Relaxed structures: P21/m MoTe2(001) on Fm-3m HfC(100)

6 cells of MoTe2(001) on 12 of HfC(100), with [010] along [01-2]; the film is strained by +1.2% and −4.3% in the plane and +2.6% along its normal. The learned potential PET-MAD placed the film on the substrate, for up to three pairs of terminations. DFT then relaxed up to 6 Å on each side of the interface, with the rest of the substrate held and the rest of the film rigid, and the same atoms of each slab alone.

The interface (60 C, 60 Hf, 24 Mo and 48 Te atoms), relaxed in r2SCAN+rVV10:
192
Lattice="3.2753 9.826 0 -13.1014 0 0 0 0 38.4" pbc="T T F"
C -11.465 1.635 7.484
C -8.19 1.635 7.484
C -4.915 1.635 7.484
C -1.639 1.635 7.484
C -8.19 4.91 7.484
C -4.914 4.91 7.484
C -1.639 4.91 7.484
C 1.636 4.91 7.484
C -8.19 8.185 7.484
C -4.915 8.185 7.484
C -1.639 8.185 7.484
C 1.636 8.185 7.484
Hf -9.827 0 7.565
Hf -6.551 0 7.565
Hf -3.276 0 7.565
Hf -0.001 0 7.565
Hf -9.827 3.275 7.565
Hf -6.551 3.275 7.565
Hf -3.276 3.275 7.565
Hf -0.001 3.275 7.565
Hf -9.827 6.551 7.565
Hf -6.551 6.551 7.565
Hf -3.276 6.551 7.565
Hf -0.001 6.551 7.565
Hf -11.463 1.639 9.823
Hf -8.188 1.639 9.823
Hf -4.912 1.639 9.823
Hf -1.637 1.639 9.823
C -9.828 3.273 9.768
C -6.553 3.273 9.768
C -3.277 3.273 9.768
C -0.002 3.273 9.768
Hf -8.188 4.914 9.823
Hf -4.912 4.914 9.823
Hf -1.637 4.914 9.823
Hf 1.638 4.914 9.823
C -9.828 6.548 9.768
C -6.553 6.548 9.768
C -3.277 6.548 9.768
C -0.002 6.548 9.768
Hf -8.188 8.189 9.823
Hf -4.912 8.189 9.823
Hf -1.637 8.189 9.823
Hf 1.638 8.189 9.823
C -6.553 9.824 9.768
C -3.277 9.824 9.768
C -0.002 9.824 9.768
C 3.273 9.824 9.768
Hf -9.826 0 12.101
Hf -6.551 0 12.101
Hf -3.275 0 12.101
Hf 0 0 12.101
C -11.464 1.638 12.101
C -8.188 1.638 12.101
C -4.913 1.638 12.101
C -1.638 1.638 12.101
Hf -9.826 3.275 12.101
Hf -6.551 3.275 12.101
Hf -3.275 3.275 12.101
Hf 0 3.275 12.101
C -8.188 4.913 12.101
C -4.913 4.913 12.101
C -1.638 4.913 12.101
C 1.638 4.913 12.101
Hf -9.826 6.551 12.101
Hf -6.551 6.551 12.101
Hf -3.275 6.551 12.101
Hf 0 6.551 12.101
C -8.188 8.188 12.101
C -4.913 8.188 12.101
C -1.638 8.188 12.101
C 1.638 8.188 12.101
C -9.827 0.004 14.419
C -0.003 0.006 14.427
Hf -11.469 1.641 14.411
Hf -8.193 1.64 14.405
Hf -4.909 1.635 14.406
Hf -1.633 1.636 14.41
C -9.823 3.28 14.424
C -6.547 3.277 14.432
C -3.274 3.271 14.419
C 0.004 3.272 14.428
Hf -8.184 4.917 14.404
Hf -4.908 4.914 14.406
Hf -1.636 4.903 14.406
Hf 1.636 4.906 14.403
C -3.278 6.544 14.427
C -0.001 6.545 14.428
C -9.826 6.557 14.426
C -6.549 6.557 14.428
Hf -8.187 8.199 14.404
Hf -4.919 8.188 14.406
Hf -1.641 8.184 14.404
Hf 1.637 8.195 14.402
C -3.279 9.823 14.43
C -0.002 9.823 14.424
Hf -9.836 6.566 16.646
Hf -9.83 0.023 16.678
Hf -6.56 0 16.665
Hf -0.014 0.003 16.701
C -4.922 1.622 16.702
C -1.638 1.62 16.708
C -11.46 1.656 16.71
C -8.182 1.652 16.703
Hf -9.812 3.299 16.672
Hf -6.541 3.271 16.669
Hf -3.27 3.253 16.676
Hf 0.014 3.272 16.709
C -11.453 4.92 16.705
C -8.171 4.943 16.689
C -4.906 4.906 16.714
C -1.622 4.879 16.694
Hf -3.272 6.543 16.678
Hf 0.011 6.54 16.658
Hf -6.554 6.559 16.683
C -8.207 8.222 16.692
C -4.918 8.191 16.714
C -1.658 8.162 16.689
C 1.627 8.184 16.699
Hf -0.011 9.805 16.675
Te -10.051 0.726 19.718
Te -3.066 2.533 19.701
Te -9.065 4.024 19.702
Te -2.025 5.838 19.71
Te -7.825 7.3 19.722
Te -0.788 9.092 19.7
Te 0.544 3.266 20.163
Te 1.67 6.571 20.218
Te 2.807 9.824 20.185
Te -6.511 1.64 20.297
Te -5.439 4.926 20.342
Te -4.301 8.217 20.354
Mo -10.21 2.6 21.641
Mo -9.079 5.908 21.632
Mo -4.139 1.079 21.678
Mo -3.071 4.326 21.684
Mo -1.93 7.657 21.681
Mo -7.976 9.179 21.658
Mo -1.438 2.074 21.797
Mo -0.361 5.355 21.793
Mo 0.774 8.659 21.832
Mo -8.525 0.45 21.913
Mo -7.468 3.704 21.874
Mo -6.336 7.002 21.934
Te -12.215 1.444 23.209
Te -11.124 4.718 23.183
Te -9.998 7.993 23.217
Te -5.094 3.127 23.274
Te -3.95 6.406 23.291
Te -2.869 9.691 23.293
Te -2.544 0.659 23.813
Te -8.649 2.313 23.845
Te -1.455 3.915 23.788
Te -7.55 5.56 23.844
Te -0.346 7.192 23.799
Te -6.435 8.859 23.878
Te -5.607 1.492 26.907
Te -11.612 3.13 26.907
Te -4.515 4.768 26.907
Te -10.52 6.405 26.907
Te -3.423 8.043 26.907
Te -9.428 9.681 26.907
Te -9.169 0.676 27.473
Te -2.072 2.314 27.473
Te -8.077 3.951 27.473
Te -0.98 5.589 27.473
Te -6.985 7.227 27.473
Te 0.112 8.864 27.473
Mo -11.528 1.272 28.876
Mo -4.432 2.91 28.876
Mo -10.436 4.548 28.876
Mo -3.34 6.185 28.876
Mo -9.345 7.823 28.876
Mo -2.248 9.461 28.876
Mo -1.166 0.207 29.074
Mo -7.171 1.844 29.074
Mo -0.075 3.482 29.074
Mo -6.079 5.12 29.074
Mo 1.017 6.757 29.074
Mo -4.987 8.395 29.074
Te -3.53 0.805 30.492
Te -9.535 2.442 30.492
Te -2.439 4.08 30.492
Te -8.444 5.718 30.492
Te -1.347 7.355 30.492
Te -7.352 8.993 30.492
Te 0.005 1.628 31.04
Te -6 3.266 31.04
Te 1.097 4.904 31.04
Te -4.908 6.541 31.04
Te 2.189 8.179 31.04
Te -3.816 9.817 31.04

The strained slab of P21/m MoTe2(001) alone (24 Mo and 48 Te atoms), relaxed in r2SCAN+rVV10:
72
Lattice="3.2753 9.826 0 -13.1014 0 0 0 0 25.6" pbc="T T F"
Te -10.027 0.793 7.119
Te -2.932 2.426 7.119
Te -8.936 4.069 7.119
Te -1.841 5.702 7.119
Te -7.844 7.345 7.118
Te -0.749 8.977 7.119
Te -6.431 1.619 7.691
Te 0.664 3.252 7.691
Te -5.34 4.894 7.691
Te 1.756 6.528 7.691
Te -4.248 8.17 7.69
Te 2.848 9.803 7.691
Mo -4.079 0.995 9.085
Mo -10.082 2.638 9.085
Mo -2.987 4.271 9.085
Mo -8.99 5.914 9.085
Mo -1.895 7.546 9.086
Mo -7.899 9.188 9.085
Mo -8.449 0.428 9.282
Mo -1.354 2.06 9.283
Mo -7.357 3.703 9.282
Mo -0.262 5.336 9.282
Mo -6.266 6.978 9.282
Mo 0.83 8.611 9.283
Te -12.1 1.447 10.669
Te -5.004 3.08 10.669
Te -11.008 4.723 10.669
Te -3.913 6.356 10.669
Te -9.916 7.998 10.669
Te -2.821 9.631 10.669
Te -2.495 0.629 11.252
Te -8.498 2.272 11.252
Te -1.403 3.904 11.252
Te -7.407 5.547 11.252
Te -0.312 7.18 11.252
Te -6.314 8.822 11.252
Te -4.994 1.28 14.293
Te -10.999 2.917 14.293
Te -3.903 4.555 14.293
Te -9.908 6.193 14.293
Te -2.811 7.83 14.293
Te -8.816 9.468 14.293
Te -8.556 0.463 14.859
Te -1.46 2.101 14.859
Te -7.465 3.738 14.859
Te -0.368 5.376 14.859
Te -6.373 7.014 14.859
Te 0.724 8.651 14.859
Mo -10.916 1.059 16.262
Mo -3.819 2.697 16.262
Mo -9.824 4.335 16.262
Mo -2.728 5.972 16.262
Mo -8.732 7.61 16.262
Mo -1.636 9.248 16.262
Mo -6.559 1.631 16.46
Mo 0.538 3.269 16.46
Mo -5.467 4.907 16.46
Mo 1.63 6.544 16.46
Mo -4.375 8.182 16.46
Mo 2.721 9.82 16.46
Te -2.918 0.592 17.879
Te -8.923 2.229 17.879
Te -1.826 3.867 17.879
Te -7.831 5.505 17.879
Te -0.735 7.142 17.879
Te -6.739 8.78 17.879
Te -12.484 1.415 18.427
Te -5.388 3.053 18.427
Te -11.392 4.691 18.427
Te -4.296 6.328 18.427
Te -10.3 7.966 18.427
Te -3.204 9.604 18.427

The interface (60 C, 60 Hf, 24 Mo and 48 Te atoms), relaxed in r2SCAN+rVV10:
192
Lattice="3.2753 9.826 0 -13.1014 0 0 0 0 38.4" pbc="T T F"
C -11.465 1.635 7.496
C -8.19 1.635 7.496
C -4.915 1.635 7.496
C -1.639 1.635 7.496
C -8.19 4.91 7.496
C -4.914 4.91 7.496
C -1.639 4.91 7.496
C 1.636 4.91 7.496
C -8.19 8.185 7.496
C -4.915 8.185 7.496
C -1.639 8.185 7.496
C 1.636 8.185 7.496
Hf -9.827 0 7.577
Hf -6.551 0 7.577
Hf -3.276 0 7.577
Hf -0.001 0 7.577
Hf -9.827 3.275 7.577
Hf -6.551 3.275 7.577
Hf -3.276 3.275 7.577
Hf -0.001 3.275 7.577
Hf -9.827 6.551 7.577
Hf -6.551 6.551 7.577
Hf -3.276 6.551 7.577
Hf -0.001 6.551 7.577
Hf -11.463 1.639 9.835
Hf -8.188 1.639 9.835
Hf -4.912 1.639 9.835
Hf -1.637 1.639 9.835
C -9.828 3.273 9.78
C -6.553 3.273 9.78
C -3.277 3.273 9.78
C -0.002 3.273 9.78
Hf -8.188 4.914 9.835
Hf -4.912 4.914 9.835
Hf -1.637 4.914 9.835
Hf 1.638 4.914 9.835
C -9.828 6.548 9.78
C -6.553 6.548 9.78
C -3.277 6.548 9.78
C -0.002 6.548 9.78
Hf -8.188 8.189 9.835
Hf -4.912 8.189 9.835
Hf -1.637 8.189 9.835
Hf 1.638 8.189 9.835
C -6.553 9.824 9.78
C -3.277 9.824 9.78
C -0.002 9.824 9.78
C 3.273 9.824 9.78
Hf -9.826 0 12.113
Hf -6.551 0 12.113
Hf -3.275 0 12.113
Hf 0 0 12.113
C -11.464 1.638 12.113
C -8.188 1.638 12.113
C -4.913 1.638 12.113
C -1.638 1.638 12.113
Hf -9.826 3.275 12.113
Hf -6.551 3.275 12.113
Hf -3.275 3.275 12.113
Hf 0 3.275 12.113
C -8.188 4.913 12.113
C -4.913 4.913 12.113
C -1.638 4.913 12.113
C 1.638 4.913 12.113
Hf -9.826 6.551 12.113
Hf -6.551 6.551 12.113
Hf -3.275 6.551 12.113
Hf 0 6.551 12.113
C -8.188 8.188 12.113
C -4.913 8.188 12.113
C -1.638 8.188 12.113
C 1.638 8.188 12.113
C -13.098 0.002 14.442
C -3.273 0.002 14.435
Hf -11.458 1.638 14.417
Hf -8.19 1.626 14.415
Hf -4.912 1.63 14.413
Hf -1.635 1.642 14.416
C -9.829 3.269 14.44
C -6.551 3.268 14.437
C -3.275 3.279 14.441
C 0.002 3.281 14.438
Hf -8.193 4.909 14.416
Hf -4.911 4.918 14.415
Hf -1.639 4.922 14.418
Hf 1.632 4.912 14.419
C -9.829 6.548 14.444
C -6.553 6.545 14.436
C -3.279 6.553 14.441
C -0.001 6.554 14.43
Hf -8.183 8.186 14.417
Hf -4.908 8.184 14.423
Hf -1.641 8.188 14.422
Hf 1.634 8.19 14.418
C -6.55 9.821 14.432
C -3.272 9.819 14.439
Hf -3.264 0.018 16.687
C -11.46 1.635 16.727
C -8.171 1.602 16.702
C -4.904 1.639 16.712
C -1.62 1.662 16.7
Hf -9.823 3.267 16.694
Hf -6.542 3.257 16.657
Hf -3.288 3.283 16.672
Hf -0.005 3.282 16.692
C -8.207 4.882 16.702
C -4.925 4.904 16.717
C -1.655 4.943 16.709
C 1.63 4.919 16.726
Hf -6.563 6.524 16.684
Hf -9.835 6.554 16.681
Hf -3.287 6.551 16.723
Hf -0.004 6.57 16.688
C -8.194 8.174 16.715
C -4.916 8.167 16.722
C -1.636 8.202 16.721
C 1.648 8.202 16.713
Hf -9.816 9.825 16.675
Hf -6.546 9.801 16.69
Hf -3.26 9.82 16.71
Te -2.43 0.682 19.709
Te -8.487 2.473 19.744
Te -1.187 3.939 19.716
Te -7.257 5.754 19.722
Te -0.158 7.243 19.712
Te -6.275 9.052 19.737
Te -4.886 3.207 20.23
Te -3.766 6.516 20.173
Te -2.753 9.779 20.2
Te -9.811 8.129 20.313
Te -12.015 1.554 20.369
Te -10.877 4.846 20.353
Mo -8.345 0.593 21.679
Mo -1.289 2.122 21.688
Mo -7.237 3.869 21.652
Mo -0.146 5.448 21.694
Mo -6.11 7.176 21.66
Mo 0.918 8.694 21.69
Mo -3.993 1.115 21.841
Mo -2.856 4.427 21.797
Mo -1.782 7.701 21.808
Mo -8.854 6.069 21.892
Mo -7.796 9.324 21.932
Mo -9.981 2.772 21.951
Te -6.32 1.781 23.233
Te -5.192 5.059 23.198
Te -4.105 8.33 23.228
Te -0.356 0.087 23.304
Te 0.73 3.369 23.301
Te 1.871 6.647 23.288
Te -2.874 2.589 23.803
Te -1.766 5.861 23.796
Te -0.679 9.117 23.823
Te -9.89 0.916 23.896
Te -8.771 4.215 23.862
Te -7.675 7.462 23.864
Te -6.882 0.131 26.92
Te 0.215 1.768 26.92
Te -5.79 3.406 26.92
Te 1.306 5.044 26.92
Te -4.698 6.681 26.92
Te 2.398 8.319 26.92
Te -3.317 0.945 27.489
Te -9.322 2.583 27.489
Te -2.226 4.22 27.489
Te -8.23 5.858 27.489
Te -1.134 7.496 27.489
Te -7.139 9.133 27.489
Mo -0.959 0.344 28.888
Mo -6.963 1.982 28.888
Mo 0.133 3.619 28.888
Mo -5.872 5.257 28.888
Mo 1.225 6.895 28.888
Mo -4.78 8.533 28.888
Mo -11.321 1.408 29.088
Mo -4.225 3.045 29.088
Mo -10.229 4.683 29.088
Mo -3.133 6.321 29.088
Mo -9.138 7.958 29.088
Mo -2.041 9.596 29.088
Te -8.961 0.81 30.507
Te -1.864 2.447 30.507
Te -7.869 4.085 30.507
Te -0.773 5.723 30.507
Te -6.777 7.36 30.507
Te 0.319 8.998 30.507
Te -5.398 1.627 31.053
Te -11.403 3.265 31.053
Te -4.306 4.903 31.053
Te -10.311 6.54 31.053
Te -3.215 8.178 31.053
Te -9.22 9.816 31.053

The strained slab of P21/m MoTe2(001) alone (24 Mo and 48 Te atoms), relaxed in r2SCAN+rVV10:
72
Lattice="3.2753 9.826 0 -13.1014 0 0 0 0 25.6" pbc="T T F"
Te -2.285 0.737 7.117
Te -8.29 2.374 7.117
Te -1.193 4.013 7.117
Te -7.198 5.649 7.117
Te -0.101 7.288 7.117
Te -6.107 8.925 7.117
Te -11.877 1.547 7.69
Te -4.78 3.185 7.69
Te -10.785 4.822 7.69
Te -3.689 6.461 7.69
Te -9.694 8.098 7.69
Te -2.597 9.736 7.69
Mo -8.23 0.528 9.08
Mo -1.133 2.167 9.08
Mo -7.138 3.804 9.08
Mo -0.041 5.442 9.08
Mo -6.046 7.079 9.08
Mo 1.05 8.717 9.081
Mo -3.858 1.105 9.286
Mo -9.863 2.742 9.287
Mo -2.766 4.38 9.287
Mo -8.771 6.017 9.286
Mo -1.674 7.655 9.287
Mo -7.679 9.293 9.287
Te -0.211 0.084 10.665
Te -6.216 1.721 10.665
Te 0.881 3.359 10.665
Te -5.124 4.996 10.665
Te 1.972 6.635 10.665
Te -4.033 8.272 10.665
Te -9.793 0.893 11.252
Te -2.696 2.531 11.252
Te -8.701 4.168 11.252
Te -1.605 5.806 11.252
Te -7.61 7.443 11.252
Te -0.513 9.082 11.252
Te -12.297 1.547 14.283
Te -5.2 3.184 14.283
Te -11.205 4.822 14.283
Te -4.109 6.46 14.283
Te -10.113 8.097 14.283
Te -3.017 9.735 14.283
Te -2.728 0.723 14.851
Te -8.732 2.361 14.851
Te -1.636 3.999 14.851
Te -7.641 5.636 14.851
Te -0.544 7.274 14.851
Te -6.549 8.912 14.851
Mo -0.369 0.122 16.251
Mo -6.374 1.76 16.251
Mo 0.723 3.398 16.251
Mo -5.282 5.035 16.251
Mo 1.815 6.673 16.251
Mo -4.19 8.311 16.251
Mo -10.731 1.186 16.45
Mo -3.635 2.824 16.45
Mo -9.64 4.461 16.45
Mo -2.543 6.099 16.45
Mo -8.548 7.737 16.45
Mo -1.451 9.374 16.45
Te -8.371 0.588 17.869
Te -1.275 2.226 17.869
Te -7.279 3.863 17.869
Te -0.183 5.501 17.869
Te -6.188 7.139 17.869
Te 0.909 8.776 17.869
Te -4.809 1.406 18.416
Te -10.813 3.043 18.416
Te -3.717 4.681 18.416
Te -9.722 6.319 18.416
Te -2.625 7.956 18.416
Te -8.63 9.594 18.416
